Relaxed point defects in Ba2SiSnAs4 (C2/c)

Each is one defect in a periodic cell, named by the atoms that it adds and removes. Nearby atoms may have rearranged, and its site needn't be the most stable one. Unless it was free, the lattice is the bulk crystal's, which may come from another functional.

One As vacancy (As31Ba16Si8Sn8, charge +3), loosely relaxed in r2SCAN:
63
Lattice="0 -11.1878 0 -11.3277 0 0.0027 2.5138 0 -15.0124" pbc="T T T"
As 2.361 -9.549 -14.239
As -3.864 -3.381 -14.066
As -7.151 -6.09 -13.967
As -1.171 -0.692 -14.028
Ba -1.548 -5.782 -13.65
Ba 1.921 -3.581 -13.45
Ba -3.492 -9.4 -13.398
Ba -6.552 -0.773 -13.339
Si -7.694 -8.099 -13.022
Sn 0.593 -10.587 -12.553
Si -2.432 -2.121 -12.612
Sn -5.294 -4.914 -12.478
As -0.912 -8.725 -11.397
As -0.817 -3.393 -11.427
As -3.739 -6.677 -11.309
As -6.516 -8.773 -11.227
As -9.366 -1.122 -11.169
As -3.757 -0.773 -11.21
As -6.841 -3.369 -11.036
Sn -7.97 -10.541 -9.957
Sn -2.356 -4.921 -9.994
Si -5.167 -2.119 -9.858
Si 0.197 -8.002 -9.567
Ba -3.926 -9.305 -9.157
Ba -0.867 -0.662 -9.192
Ba -9.704 -3.849 -9.111
Ba -6.146 -5.943 -8.931
As -9.388 -8.904 -8.453
As -0.68 -6.226 -8.432
As -3.849 -3.484 -8.412
As -6.236 -0.559 -8.433
As -2.442 -10.495 -6.569
As -4.861 -7.673 -6.551
As 0.898 -1.961 -6.634
As -8.206 -4.992 -6.544
Ba 0.794 -7.465 -5.751
Ba -4.779 -1.783 -5.805
Ba -7.997 -10.625 -5.748
Ba -2.399 -5.041 -5.72
Si -3.65 -9.083 -5.092
Si -9.32 -3.451 -5.132
Sn -0.81 -0.726 -5.081
Sn -6.525 -6.33 -5.031
As -2.066 -7.88 -3.853
As -7.697 -2.278 -3.895
As 0.62 -4.789 -3.785
As -5.143 -4.527 -3.762
As -5.035 -10.406 -3.725
As 0.562 -10.154 -3.743
As -8.051 -7.854 -3.577
As -2.331 -2.265 -3.615
Sn -3.653 -6.287 -2.5
Sn -9.247 -0.69 -2.475
Si -6.427 -9.058 -2.391
Si -0.718 -3.454 -2.393
Ba -2.091 -10.659 -1.747
Ba -10.976 -7.417 -1.7
Ba -7.815 -4.978 -1.733
Ba -5.237 -1.852 -1.678
As -7.547 -10.569 -0.953
As -1.928 -4.962 -1.001
As -5.315 -7.567 -0.933
As -10.858 -2.015 -0.913

One As vacancy (As31Ba16Si8Sn8, charge -3), loosely relaxed in r2SCAN:
63
Lattice="0 -11.1878 0 -11.3277 0 0.0027 2.5138 0 -15.0124" pbc="T T T"
As -6.949 -6.135 -14.114
As -1.34 -0.555 -14.083
As 2.239 -9.285 -14.027
As -3.584 -3.582 -14.017
Ba -3.575 -9.307 -13.356
Ba 2.093 -3.739 -13.371
Ba -1.234 -6.003 -13.209
Ba -6.758 -0.493 -13.18
Sn 0.448 -10.555 -12.561
Si -7.986 -7.695 -12.633
Si -2.382 -2.075 -12.596
Sn -5.266 -4.917 -12.527
As -0.667 -3.104 -11.369
As -6.285 -8.692 -11.339
As 1.871 -6.39 -11.285
As -3.96 -6.775 -11.234
As 1.771 -1.201 -11.233
As -3.762 -0.748 -11.174
As -1.087 -8.921 -11.133
As -6.774 -3.281 -11.071
Sn -7.995 -10.447 -10.121
Sn -2.357 -4.864 -10.105
Si 0.497 -7.718 -9.871
Si -5.147 -2.098 -9.806
Ba -6.539 -6.067 -9.195
Ba -9.769 -3.824 -9.164
Ba -0.736 -0.488 -9.153
Ba -3.983 -9.204 -9.001
As -9.578 -9.129 -8.409
As -0.803 -6.33 -8.439
As -3.977 -3.64 -8.386
As -6.322 -0.533 -8.435
As -2.592 -10.654 -6.548
As -8.143 -4.883 -6.508
As 0.63 -2.217 -6.485
Ba -8.245 -10.83 -5.867
Ba -4.945 -1.91 -5.859
Ba 0.963 -7.325 -5.825
Ba -2.015 -4.688 -5.784
Sn -6.179 -6.706 -5.581
Si -3.746 -9.043 -5.219
Si -9.327 -3.526 -5.062
Sn -0.924 -0.696 -5.017
As -1.988 -7.851 -4.054
As -5.041 -4.76 -4.068
As 0.533 -10.121 -3.763
As -7.824 -7.969 -3.797
As -7.765 -2.289 -3.815
As -4.947 -10.499 -3.714
As -10.633 -4.786 -3.547
As -2.382 -2.203 -3.453
Sn -3.517 -6.292 -2.615
Si -6.339 -9.147 -2.411
Sn -9.302 -0.661 -2.416
Si -0.744 -3.409 -2.248
Ba -7.466 -5.298 -1.908
Ba -2.221 -10.43 -1.697
Ba -5.251 -1.93 -1.655
Ba -10.896 -7.469 -1.634
As -5.061 -7.677 -0.976
As -7.524 -10.609 -0.934
As -1.918 -5.025 -0.935
As -11.065 -1.766 -0.831

One As vacancy (As31Ba16Si8Sn8, charge +1), loosely relaxed in r2SCAN:
63
Lattice="0 -11.1878 0 -11.3277 0 0.0027 2.5138 0 -15.0124" pbc="T T T"
As 2.216 -9.285 -14.083
As -3.676 -3.527 -14.079
As -6.935 -6.148 -14.047
As -1.283 -0.618 -14.035
Ba -1.171 -6.065 -13.365
Ba 2.082 -3.726 -13.367
Ba -3.574 -9.334 -13.349
Ba -6.689 -0.58 -13.301
Si -8.054 -7.711 -12.636
Si -2.454 -2.101 -12.607
Sn 0.483 -10.519 -12.547
Sn -5.266 -4.846 -12.5
As -6.45 -8.891 -11.372
As -0.826 -3.311 -11.415
As -3.753 -6.603 -11.259
As 1.846 -6.374 -11.298
As -1.093 -8.902 -11.179
As -9.353 -1.063 -11.212
As -3.77 -0.737 -11.191
As -6.806 -3.251 -11.05
Sn -7.961 -10.453 -9.939
Si 0.481 -7.71 -9.911
Sn -2.333 -4.862 -9.943
Si -5.157 -2.066 -9.827
Ba -6.54 -6.105 -9.231
Ba -9.771 -3.839 -9.158
Ba -0.739 -0.519 -9.237
Ba -3.892 -9.16 -9.095
As -9.635 -9.113 -8.421
As -0.819 -6.388 -8.412
As -4.008 -3.61 -8.396
As -6.208 -0.46 -8.403
As -2.699 -10.881 -6.563
As -8.04 -4.808 -6.551
As 0.672 -2.15 -6.538
Ba -8.277 -10.796 -5.864
Ba -10.29 -7.256 -5.824
Ba -2.044 -4.626 -5.784
Ba -5.109 -2.075 -5.838
Sn -6.258 -6.596 -5.478
Si -9.316 -3.496 -5.071
Sn -0.867 -0.719 -4.99
Si -3.419 -9.412 -4.943
As -2.017 -7.806 -4.163
As -5.052 -4.742 -3.951
As -5.174 -10.398 -3.912
As 0.517 -10.083 -3.771
As -7.792 -2.259 -3.791
As -7.904 -7.864 -3.714
As -10.662 -4.772 -3.605
As -2.401 -2.185 -3.479
Sn -3.542 -6.305 -2.566
Si -6.399 -9.049 -2.398
Sn -9.322 -0.637 -2.422
Si -0.756 -3.399 -2.292
Ba -7.531 -5.202 -1.808
Ba -5.236 -1.898 -1.657
Ba -2.126 -10.533 -1.577
Ba -10.844 -7.45 -1.63
As -7.499 -10.587 -0.978
As -5.01 -7.759 -0.969
As -1.865 -5.045 -0.977
As -11.056 -1.802 -0.85

One As vacancy (As31Ba16Si8Sn8, charge -1), loosely relaxed in r2SCAN:
63
Lattice="0 -11.1878 0 -11.3277 0 0.0027 2.5138 0 -15.0124" pbc="T T T"
As 2.17 -9.29 -14.086
As -3.71 -3.526 -14.078
As -6.95 -6.152 -14.045
As -1.291 -0.62 -14.035
Ba -1.213 -6.058 -13.38
Ba 2.065 -3.722 -13.371
Ba -3.578 -9.336 -13.321
Ba -6.707 -0.57 -13.311
Si -8.082 -7.723 -12.642
Si -2.488 -2.087 -12.605
Sn 0.448 -10.519 -12.53
Sn -5.286 -4.849 -12.49
As -6.464 -8.893 -11.375
As -0.858 -3.302 -11.41
As 1.809 -6.377 -11.307
As -3.774 -6.61 -11.247
As -9.378 -1.057 -11.194
As -3.793 -0.731 -11.166
As -1.126 -8.908 -11.139
As -6.828 -3.242 -11.048
Sn -7.962 -10.457 -9.928
Si 0.465 -7.716 -9.898
Sn -2.354 -4.861 -9.932
Si -5.17 -2.074 -9.808
Ba -6.624 -6.112 -9.245
Ba -0.79 -0.503 -9.168
Ba 1.514 -3.829 -9.147
Ba -3.918 -9.012 -8.833
As -9.619 -9.103 -8.408
As -0.834 -6.392 -8.401
As -4.061 -3.656 -8.38
As -6.208 -0.458 -8.387
As -2.576 -10.703 -6.557
As -8.095 -4.856 -6.552
As 0.648 -2.193 -6.501
Ba -8.204 -10.825 -5.796
Ba -10.298 -7.302 -5.772
Ba -4.934 -1.953 -5.803
Ba -1.978 -4.687 -5.711
Sn -6.13 -6.731 -5.648
Si -3.708 -9.051 -5.239
Si -9.302 -3.517 -5.092
Sn -0.889 -0.684 -5.011
As -1.95 -7.87 -4.065
As -5.011 -4.806 -4.099
As -4.948 -10.501 -3.767
As -7.782 -7.964 -3.84
As -7.752 -2.299 -3.809
As 0.559 -10.117 -3.746
As -10.607 -4.77 -3.562
As -2.367 -2.191 -3.465
Sn -3.495 -6.326 -2.626
Si -6.324 -9.153 -2.448
Sn -9.289 -0.673 -2.405
Si -0.735 -3.401 -2.266
Ba -7.449 -5.299 -1.951
Ba -2.241 -10.412 -1.738
Ba -5.238 -1.904 -1.668
Ba -10.874 -7.448 -1.64
As -5.043 -7.725 -0.99
As -1.905 -5.013 -0.955
As -7.512 -10.575 -0.948
As -11.078 -1.767 -0.836

One As vacancy (As31Ba16Si8Sn8, charge +2, atomic moments summing to 0.4 μB), loosely relaxed in r2SCAN:
63
Lattice="0 -11.1878 0 -11.3277 0 0.0027 2.5138 0 -15.0124" pbc="T T T"
As -8.921 -9.542 -14.225
As -3.871 -3.379 -14.061
As -7.087 -6.052 -14.008
As -1.199 -0.715 -14.028
Ba -1.553 -5.788 -13.618
Ba -3.503 -9.413 -13.384
Ba 1.961 -3.628 -13.424
Ba -6.575 -0.738 -13.313
Si -7.582 -8.119 -13.096
Sn 0.541 -10.534 -12.588
Si -2.439 -2.134 -12.611
Sn -5.313 -4.88 -12.474
As -0.816 -3.39 -11.426
As -6.44 -8.845 -11.273
As -1.008 -8.799 -11.315
As -3.76 -6.656 -11.3
As -9.388 -1.077 -11.206
As -3.758 -0.798 -11.197
As -6.863 -3.364 -11.009
Sn -7.965 -10.514 -9.978
Sn -2.358 -4.906 -9.984
Si -5.176 -2.131 -9.843
Si 0.185 -7.991 -9.567
Ba -3.913 -9.313 -9.175
Ba -0.819 -0.582 -9.224
Ba -9.692 -3.794 -9.119
Ba -6.213 -6.005 -8.98
As -9.435 -8.973 -8.434
As -0.628 -6.153 -8.448
As -3.9 -3.53 -8.396
As -6.244 -0.554 -8.44
As -2.446 -10.499 -6.567
As -4.848 -7.669 -6.557
As -8.209 -4.992 -6.552
As 0.889 -1.956 -6.622
Ba -7.998 -10.629 -5.758
Ba 0.785 -7.47 -5.772
Ba -4.783 -1.782 -5.818
Ba -2.401 -5.047 -5.739
Si -3.642 -9.082 -5.09
Si -9.321 -3.452 -5.132
Sn -0.817 -0.72 -5.07
Sn -6.519 -6.325 -5.043
As -7.698 -2.277 -3.897
As -2.059 -7.884 -3.842
As 0.619 -4.793 -3.785
As -5.134 -4.53 -3.764
As -5.026 -10.403 -3.721
As 0.562 -10.151 -3.734
As -8.044 -7.854 -3.59
As -2.336 -2.266 -3.612
Sn -3.646 -6.289 -2.492
Sn -9.25 -0.696 -2.469
Si -6.428 -9.06 -2.391
Si -0.722 -3.456 -2.39
Ba -2.071 -10.671 -1.696
Ba -10.944 -7.417 -1.67
Ba -7.803 -4.977 -1.726
Ba -5.239 -1.851 -1.668
As -7.534 -10.586 -0.962
As -1.929 -4.962 -0.989
As -5.322 -7.563 -0.931
As -10.889 -1.997 -0.909

One Ba vacancy (As32Ba15Si8Sn8, charge -2), relaxed in r2SCAN:
63
Lattice="0 -11.1878 0 -11.3277 0 0.0027 2.5138 0 -15.0124" pbc="T T T"
As 2.079 -9.19 -14.107
As -3.585 -3.646 -14.114
As -0.816 -1.116 -14.052
As -7.092 -6.062 -14.021
Ba 1.917 -3.588 -13.354
Ba -1.198 -6.374 -13.333
Ba -6.529 -0.389 -13.3
Sn 0.428 -10.524 -12.561
Si -8.14 -7.682 -12.63
Si -2.38 -2.221 -12.633
Sn -5.254 -4.911 -12.538
As -6.522 -8.843 -11.388
As -3.765 -6.675 -11.279
As 1.799 -6.383 -11.259
As -0.875 -3.454 -11.347
As -3.718 -0.795 -11.311
As -1.158 -8.957 -11.152
As -6.768 -3.264 -11.156
As -9.327 -0.99 -11.239
Sn -7.979 -10.41 -9.909
Si 0.453 -7.772 -9.898
Sn -2.396 -4.963 -9.894
Si -5.115 -2.112 -9.922
Ba -4.01 -9.377 -9.394
Ba -0.77 -0.557 -9.251
Ba -6.444 -6.108 -9.239
Ba -9.684 -3.778 -9.217
As -6.273 -0.618 -8.459
As -9.698 -9.186 -8.363
As -0.686 -6.302 -8.415
As -4.038 -3.592 -8.381
As -4.76 -7.574 -6.666
As -2.514 -10.554 -6.635
As -8.173 -4.924 -6.584
As 0.813 -2.047 -6.583
Ba -8.071 -10.688 -5.827
Ba 0.873 -7.382 -5.803
Ba -2.348 -5.011 -5.794
Ba -4.812 -1.811 -5.819
Si -3.625 -9.05 -5.182
Sn -6.458 -6.286 -5.126
Si -9.308 -3.468 -5.095
Sn -0.853 -0.686 -5.076
As -2.021 -7.857 -3.928
As -7.7 -2.286 -3.853
As -5.026 -10.373 -3.824
As 0.568 -10.123 -3.772
As -5.078 -4.532 -3.762
As -7.954 -7.85 -3.658
As -10.669 -4.768 -3.681
As -2.34 -2.233 -3.573
Sn -3.602 -6.31 -2.476
Si -6.365 -9.052 -2.412
Sn -9.222 -0.639 -2.446
Si -0.723 -3.415 -2.323
Ba -2.119 -10.55 -1.659
Ba -10.867 -7.442 -1.64
Ba -7.614 -5.16 -1.616
Ba -5.287 -1.745 -1.599
As -1.856 -5.027 -0.97
As -7.519 -10.482 -0.945
As -5.171 -7.7 -0.904
As -10.956 -1.842 -0.89

One Si vacancy (As32Ba16Si7Sn8, charge -4), relaxed in r2SCAN:
63
Lattice="0 -11.1878 0 -11.3277 0 0.0027 2.5138 0 -15.0124" pbc="T T T"
As 2.068 -9.198 -14.096
As -3.525 -3.615 -14.134
As -1.357 -0.58 -14.055
As -6.887 -6.239 -14.019
Ba -3.697 -9.269 -13.574
Ba 2.138 -3.813 -13.386
Ba -6.855 -0.535 -13.385
Ba -0.982 -6.184 -13.333
Sn 0.391 -10.484 -12.557
Si -8.094 -7.743 -12.617
Si -2.439 -2.13 -12.644
Sn -5.177 -4.883 -12.535
As -6.498 -8.925 -11.373
As -0.806 -3.301 -11.42
As -3.694 -6.648 -11.261
As -9.431 -1.056 -11.26
As -3.816 -0.775 -11.298
As -9.418 -6.409 -11.192
As -1.145 -8.906 -11.113
As -6.771 -3.309 -11.136
Sn -2.3 -4.871 -9.952
Sn -8.017 -10.49 -9.934
Si 0.494 -7.754 -9.861
Si -5.165 -2.104 -9.892
Ba -4.027 -9.388 -9.209
Ba -6.394 -6.088 -9.165
Ba -9.665 -3.759 -9.192
Ba -0.781 -0.564 -9.231
As -9.71 -9.248 -8.373
As -0.626 -6.226 -8.438
As -3.987 -3.567 -8.42
As -6.347 -0.649 -8.43
As -2.394 -10.54 -6.712
As -4.7 -7.503 -6.672
As -8.041 -4.765 -6.621
As 0.665 -2.168 -6.592
Ba -10.307 -7.285 -5.782
Ba -4.782 -1.799 -5.775
Ba -2.29 -4.978 -5.731
Ba -7.969 -10.618 -5.547
Si -3.645 -9.138 -5.22
Sn -6.49 -6.343 -5.088
Si -9.361 -3.501 -5.1
Sn -0.928 -0.764 -5.058
As -1.985 -7.861 -4.032
As -5.046 -10.365 -3.916
As 0.49 -10.209 -3.792
As -7.83 -2.333 -3.777
As -7.915 -7.912 -3.691
As -5.028 -4.573 -3.741
As -10.667 -4.803 -3.63
As -2.443 -2.24 -3.508
Sn -3.501 -6.359 -2.446
Si -0.765 -3.434 -2.337
Sn -9.416 -0.715 -2.326
Ba -2.413 -10.353 -1.799
Ba -10.618 -7.639 -1.736
Ba -5.642 -1.44 -1.702
Ba -7.23 -5.558 -1.592
As -1.691 -5.129 -1.001
As -7.926 -10.401 -0.926
As -4.803 -7.757 -0.784
As 0.102 -1.839 -0.834

One Sn vacancy (As32Ba16Si8Sn7, charge -4), relaxed in r2SCAN:
63
Lattice="0 -11.1878 0 -11.3277 0 0.0027 2.5138 0 -15.0124" pbc="T T T"
As -7.086 -5.989 -14.165
As 2.043 -9.155 -14.134
As -3.404 -3.772 -14.089
As -1.264 -0.661 -14.084
Ba -3.464 -9.433 -13.313
Ba 2.004 -3.573 -13.324
Ba -1.044 -6.166 -13.206
Ba -6.858 -0.305 -12.908
Si -8.016 -7.661 -12.711
Sn -5.201 -5.003 -12.587
Si -2.368 -2.185 -12.624
Sn 0.511 -10.55 -12.509
As -6.278 -8.672 -11.623
As 1.879 -6.342 -11.341
As -0.778 -3.256 -11.285
As -3.817 -6.792 -11.204
As -6.697 -3.384 -11.177
As -9.358 -0.998 -11.213
As -3.756 -0.904 -11.218
As -1.041 -8.865 -11.097
Sn -2.336 -4.935 -9.995
Si 0.636 -7.696 -9.815
Si -5.182 -2.216 -9.786
Ba -6.616 -6.32 -9.286
Ba -9.53 -3.598 -9.264
Ba -4.424 -9.674 -9.231
Ba -0.431 -0.185 -9.119
As -9.347 -9.01 -8.483
As -0.551 -6.1 -8.489
As -6.542 -0.848 -8.535
As -4.048 -3.776 -8.403
As -2.55 -10.541 -6.582
As -4.776 -7.609 -6.615
As -8.233 -4.996 -6.552
As 0.729 -2.11 -6.566
Ba -8.089 -10.671 -6.067
Ba 0.812 -7.459 -5.953
Ba -4.88 -1.864 -5.97
Ba -2.327 -5.025 -5.864
Si -3.672 -9.07 -5.103
Sn -6.501 -6.332 -5.095
Si -9.334 -3.495 -5.094
Sn -0.907 -0.735 -5.059
As -2.058 -7.879 -3.868
As -7.717 -2.263 -3.91
As 0.544 -10.145 -3.82
As -5.099 -4.544 -3.799
As -5.029 -10.416 -3.736
As -10.693 -4.806 -3.696
As -8.002 -7.88 -3.62
As -2.379 -2.288 -3.561
Sn -3.609 -6.266 -2.475
Sn -9.262 -0.655 -2.505
Si -6.398 -9.064 -2.368
Si -0.717 -3.436 -2.332
Ba -10.883 -7.485 -1.677
Ba -7.697 -5.054 -1.672
Ba -5.29 -1.838 -1.652
Ba -2.033 -10.664 -1.623
As -1.849 -5.025 -0.955
As -7.583 -10.557 -0.948
As -5.279 -7.539 -0.897
As -10.914 -1.888 -0.902

One Sn vacancy (As32Ba16Si8Sn7, charge -2), relaxed in r2SCAN:
63
Lattice="0 -11.1878 0 -11.3277 0 0.0027 2.5138 0 -15.0124" pbc="T T T"
As -6.978 -6.061 -14.215
As -1.386 -0.537 -14.19
As -3.423 -3.697 -14.108
As -8.936 -9.455 -13.894
Ba 2.227 -3.675 -13.481
Ba -3.7 -9.497 -13.44
Ba -1.131 -6.156 -13.374
Si -7.967 -7.581 -12.677
Si -2.422 -2.059 -12.7
Sn 0.266 -10.444 -12.606
Sn -5.289 -4.806 -12.635
As -0.65 -3.203 -11.603
As -6.092 -8.399 -11.469
As -4.076 -6.808 -11.412
As 1.838 -6.326 -11.403
As 1.122 -1.465 -11.363
Ba -7.487 -11.163 -11.344
As -1.134 -8.808 -11.12
As -3.702 -0.853 -11.148
As -6.722 -3.314 -11.021
Sn -2.329 -4.939 -10.107
Si 0.624 -7.723 -9.906
Si -5.059 -2.207 -9.741
Ba -9.71 -3.849 -9.182
Ba -4.082 -9.498 -9.148
Ba -6.473 -6.136 -9.132
Ba -0.47 -0.073 -8.95
As -9.274 -9.113 -8.706
As -0.676 -6.253 -8.531
As -6.316 -0.73 -8.465
As -3.89 -3.759 -8.394
As -4.689 -7.56 -6.589
As -8.142 -4.942 -6.567
As 0.738 -2.137 -6.593
As -2.546 -10.593 -6.529
Ba -8.007 -10.675 -6.032
Ba 0.918 -7.494 -6.046
Ba -4.816 -1.916 -5.917
Ba -2.25 -5.046 -5.809
Si -3.624 -9.067 -5.088
Sn -6.433 -6.303 -5.093
Si -9.335 -3.519 -5.111
Sn -0.888 -0.794 -5.045
As -7.714 -2.278 -3.96
As 0.567 -10.162 -3.902
As -1.988 -7.912 -3.858
As -5.019 -10.413 -3.776
As -5.045 -4.544 -3.757
As -7.976 -7.867 -3.705
As -10.66 -4.879 -3.732
As -2.384 -2.329 -3.561
Sn -9.277 -0.678 -2.572
Sn -3.566 -6.315 -2.484
Si -6.41 -9.068 -2.433
Si -0.691 -3.493 -2.378
Ba -2.005 -10.706 -1.695
Ba -10.773 -7.628 -1.665
Ba -7.664 -5.065 -1.744
Ba -5.415 -1.752 -1.707
As -7.722 -10.451 -1.037
As -1.758 -5.128 -0.985
As -10.908 -1.922 -0.984
As -5.261 -7.591 -0.936

One Sn vacancy (As32Ba16Si8Sn7, charge -1, atomic moments summing to 0.5 μB), relaxed in r2SCAN:
63
Lattice="0 -11.1878 0 -11.3277 0 0.0027 2.5138 0 -15.0124" pbc="T T T"
As -6.965 -6.068 -14.213
As -1.406 -0.507 -14.191
As -3.413 -3.708 -14.091
As -8.935 -9.453 -13.88
Ba -3.731 -9.477 -13.463
Ba 2.239 -3.677 -13.493
Ba -1.117 -6.196 -13.39
Si -7.964 -7.575 -12.673
Si -2.431 -2.04 -12.713
Sn 0.255 -10.436 -12.602
Sn -5.296 -4.797 -12.63
As -0.652 -3.206 -11.661
As -6.094 -8.383 -11.445
As -4.08 -6.793 -11.415
As 1.84 -6.32 -11.404
As 1.103 -1.48 -11.369
Ba -7.483 -11.168 -11.349
As -3.71 -0.84 -11.16
As -1.132 -8.808 -11.101
As -6.723 -3.314 -10.987
Sn -2.308 -4.931 -10.098
Si 0.643 -7.724 -9.897
Si -5.029 -2.208 -9.729
Ba -4.066 -9.478 -9.163
Ba -9.703 -3.858 -9.174
Ba -6.474 -6.141 -9.109
Ba -0.463 -0.07 -8.938
As -9.257 -9.121 -8.711
As -0.673 -6.258 -8.532
As -6.309 -0.739 -8.467
As -3.859 -3.75 -8.388
As -4.706 -7.574 -6.594
As -8.128 -4.92 -6.568
As 0.733 -2.14 -6.599
As -2.543 -10.581 -6.534
Ba -8.003 -10.672 -6.007
Ba 0.916 -7.503 -6.036
Ba -4.805 -1.913 -5.888
Ba -2.245 -5.054 -5.79
Si -3.637 -9.067 -5.088
Sn -6.435 -6.304 -5.094
Si -9.344 -3.514 -5.112
Sn -0.896 -0.805 -5.051
As -7.716 -2.276 -3.97
As 0.558 -10.168 -3.91
As -1.995 -7.919 -3.862
As -5.026 -10.415 -3.774
As -5.044 -4.545 -3.763
As -7.985 -7.863 -3.705
As -10.662 -4.891 -3.74
As -2.386 -2.337 -3.552
Sn -9.283 -0.684 -2.582
Sn -3.572 -6.32 -2.486
Si -6.418 -9.065 -2.438
Si -0.686 -3.502 -2.382
Ba -7.679 -5.048 -1.756
Ba -2.008 -10.709 -1.7
Ba -10.774 -7.638 -1.662
Ba -5.42 -1.754 -1.704
As -7.732 -10.453 -1.051
As -1.755 -5.138 -0.992
As -10.899 -1.935 -0.988
As -5.276 -7.582 -0.942

One interstitial As atom (As33Ba16Si8Sn8, charge +1), relaxed in r2SCAN:
65
Lattice="0 -11.1878 0 -11.3277 0 0.0027 2.5138 0 -15.0124" pbc="T T T"
As -1.708 -4.116 -14.504
As -4.216 -3.11 -14.116
As -1.616 -0.096 -14.111
As 2.005 -9.218 -13.987
As -6.755 -6.438 -13.972
Ba -4.012 -9.022 -13.374
Ba -0.619 -6.942 -13.377
Ba -9.022 -3.936 -13.35
Ba -6.821 -0.587 -13.267
Si -2.648 -1.803 -12.84
Sn 0.31 -10.576 -12.467
Si -8.093 -7.779 -12.524
Sn -5.215 -4.893 -12.479
As -0.904 -3.339 -12.26
As -3.584 -6.57 -11.305
As 1.787 -1.193 -11.252
As -6.598 -9.006 -11.226
As -3.822 -0.619 -11.239
As -9.414 -6.422 -11.121
As -6.741 -3.337 -10.989
As -1.152 -9.01 -10.927
Sn -2.121 -4.764 -10.202
Sn -8.123 -10.623 -9.857
Si -5.091 -2.069 -9.887
Si 0.494 -7.766 -9.779
Ba -4.025 -9.343 -9.118
Ba -6.227 -6.038 -9.099
Ba -9.544 -3.775 -9.084
Ba -0.897 -0.642 -9.058
As -0.602 -6.085 -8.493
As -3.582 -3.334 -8.532
As -6.322 -0.689 -8.402
As -9.791 -9.341 -8.317
As 0.882 -2.029 -6.561
As -2.491 -10.543 -6.518
As -4.776 -7.597 -6.521
As -8.113 -4.989 -6.523
Ba -7.964 -10.635 -5.75
Ba 0.856 -7.417 -5.84
Ba -2.337 -5.067 -5.754
Ba -4.776 -1.857 -5.834
Si -3.608 -9.064 -5.056
Si -9.291 -3.498 -5.087
Sn -6.455 -6.314 -4.99
Sn -0.808 -0.745 -5.042
As -7.671 -2.307 -3.872
As 0.602 -10.171 -3.75
As -1.99 -7.898 -3.813
As -4.992 -10.397 -3.718
As -10.663 -4.847 -3.706
As -5.057 -4.528 -3.711
As -7.993 -7.88 -3.597
As -2.314 -2.298 -3.568
Sn -3.583 -6.314 -2.452
Sn -9.244 -0.736 -2.462
Si -6.39 -9.069 -2.346
Si -0.69 -3.483 -2.345
Ba -1.991 -10.719 -1.662
Ba -7.739 -5.019 -1.689
Ba -5.228 -1.789 -1.676
Ba -10.798 -7.556 -1.627
As -7.584 -10.587 -0.945
As -5.342 -7.476 -0.92
As -1.794 -5.081 -0.932
As -10.874 -2.027 -0.866

One interstitial As atom (As33Ba16Si8Sn8, charge +3), loosely relaxed in r2SCAN:
65
Lattice="0 -11.1878 0 -11.3277 0 0.0027 2.5138 0 -15.0124" pbc="T T T"
As -2.72 -5.531 -14.061
As -3.971 -3.4 -14.082
As 2.225 -9.278 -14.011
As -7.357 -6.036 -14.003
As -1.025 -0.892 -14.04
Ba -3.347 -9.612 -13.378
Ba 0.051 -6.814 -13.388
Ba 1.834 -3.392 -13.401
Ba -6.805 -0.453 -13.235
Si -2.406 -2.202 -12.612
Sn 0.533 -10.624 -12.468
Si -7.982 -7.757 -12.5
Sn -5.678 -4.759 -12.511
As -3.755 -6.567 -11.985
As -0.879 -3.628 -11.595
As -6.336 -8.878 -11.271
As -3.802 -0.849 -11.305
As -1.031 -8.977 -11.152
As -9.336 -1.082 -11.059
As -9.267 -6.485 -10.948
As -6.972 -3.203 -10.929
Sn -2.42 -5.078 -10.137
Si -5.165 -2.117 -9.852
Sn -7.924 -10.429 -9.81
Si 0.525 -7.848 -9.773
Ba -0.905 -0.684 -9.171
Ba -3.751 -9.131 -9.147
Ba 1.368 -3.95 -9.111
Ba -6.415 -6.021 -9.017
As -1.016 -6.548 -8.478
As -3.901 -3.641 -8.516
As -6.038 -0.433 -8.441
As -9.815 -9.405 -8.302
As 1.002 -1.83 -6.659
As -8.18 -4.914 -6.567
As -2.613 -10.588 -6.504
As -5.069 -7.785 -6.505
Ba 0.811 -7.404 -5.854
Ba -4.832 -1.902 -5.863
Ba -7.837 -10.431 -5.752
Ba -2.47 -5.095 -5.774
Si -9.323 -3.373 -5.177
Sn -0.771 -0.666 -5.129
Si -3.694 -9.062 -5.04
Sn -6.568 -6.266 -4.995
As -7.663 -2.198 -3.96
As 0.579 -4.751 -3.896
As 0.606 -10.082 -3.789
As -2.073 -7.863 -3.839
As -5.197 -4.511 -3.677
As -2.289 -2.219 -3.671
As -4.952 -10.258 -3.441
As -8.077 -7.709 -3.439
Sn -3.602 -6.199 -2.472
Sn -9.209 -0.628 -2.533
Si -0.706 -3.43 -2.444
Si -6.507 -8.948 -2.265
Ba -8.102 -4.725 -1.758
Ba -1.838 -10.789 -1.651
Ba -10.958 -7.415 -1.717
Ba -5.165 -1.828 -1.706
As -1.934 -4.849 -1.003
As -10.666 -2.12 -0.966
As -7.579 -10.548 -0.903
As -5.115 -7.492 -0.719
